Relaxed surfaces of Ti4CO5 (C2/m)

Miller indices refer to the conventional cell with roughly a = 12.7 Å, b = 3.0 Å, c = 6.0 Å, beta = 104.5°. A slab's termination, or an adsorbate's site, needn't be the most stable one. Unless it was free, the lattice is the bulk crystal's, which may come from another functional.

A (001) slab with OH added as an adsorbate (C4HO21Ti16), relaxed in r2SCAN with the first 29 atoms held:
42
Lattice="5.9711 0 0 1.4928 6.3231 0 0 0 26.1838" pbc="T T F"
O 5.978 0.776 6.305
O 1.505 3.116 7.154
O 4.481 3.106 7.153
Ti 1.342 1.097 7.523
Ti 4.636 1.098 7.521
Ti 2.99 3.497 8.216
O 3.011 5.534 8.217
O 5.951 5.555 8.21
Ti 5.98 3.526 8.341
C 2.99 1.537 8.938
C 5.976 1.551 8.989
Ti 1.496 5.899 9.631
O 1.519 3.858 9.709
O 4.459 3.868 9.697
Ti 4.479 5.892 9.664
Ti 1.483 1.999 10.42
Ti 4.506 1.994 10.42
O 3.005 6.304 10.763
O 5.951 6.294 10.762
O 2.987 2.327 11.836
O 5.97 2.329 11.848
O 1.473 4.675 12.92
O 4.498 4.685 12.922
Ti 1.503 2.657 13.264
Ti 4.451 2.662 13.264
O 1.467 0.798 13.975
O 4.497 0.788 13.986
Ti 5.971 5.087 14.02
Ti 2.983 5.08 14.053
C 2.982 3.124 14.728
C 5.968 3.121 14.732
Ti 2.98 1.163 15.373
Ti 5.968 1.169 15.434
O 1.484 5.44 15.447
O 4.481 5.432 15.449
Ti 1.583 3.603 16.268
Ti 4.387 3.609 16.273
O 1.481 1.541 16.518
O 4.478 1.544 16.517
O 2.983 3.9 17.419
O 5.968 3.91 17.482
H 5.966 4.302 18.358

A (001) slab with OH added as an adsorbate (C4HO21Ti16), relaxed in HSE06+D4 with the first 29 atoms held:
42
Lattice="5.9711 0 0 1.4928 6.3231 0 0 0 26.1838" pbc="T T F"
O 5.978 0.776 6.305
O 1.505 3.116 7.154
O 4.481 3.106 7.153
Ti 1.342 1.097 7.523
Ti 4.636 1.098 7.521
Ti 2.99 3.497 8.216
O 3.011 5.534 8.217
O 5.951 5.555 8.21
Ti 5.98 3.526 8.341
C 2.99 1.537 8.938
C 5.976 1.551 8.989
Ti 1.496 5.899 9.631
O 1.519 3.858 9.709
O 4.459 3.868 9.697
Ti 4.479 5.892 9.664
Ti 1.483 1.999 10.42
Ti 4.506 1.994 10.42
O 3.005 6.304 10.763
O 5.951 6.294 10.762
O 2.987 2.327 11.836
O 5.97 2.329 11.848
O 1.473 4.675 12.92
O 4.498 4.685 12.922
Ti 1.503 2.657 13.264
Ti 4.451 2.662 13.264
O 1.467 0.798 13.975
O 4.497 0.788 13.986
Ti 5.971 5.087 14.02
Ti 2.983 5.08 14.053
C 2.982 3.132 14.707
C 5.97 3.12 14.71
Ti 2.983 1.188 15.329
Ti 5.97 1.17 15.427
O 1.479 5.448 15.414
O 4.485 5.43 15.413
Ti 1.6 3.595 16.228
Ti 4.378 3.608 16.236
O 1.476 1.551 16.479
O 4.486 1.561 16.474
O 2.986 3.907 17.374
O 5.971 3.915 17.421
H 5.976 4.22 18.328
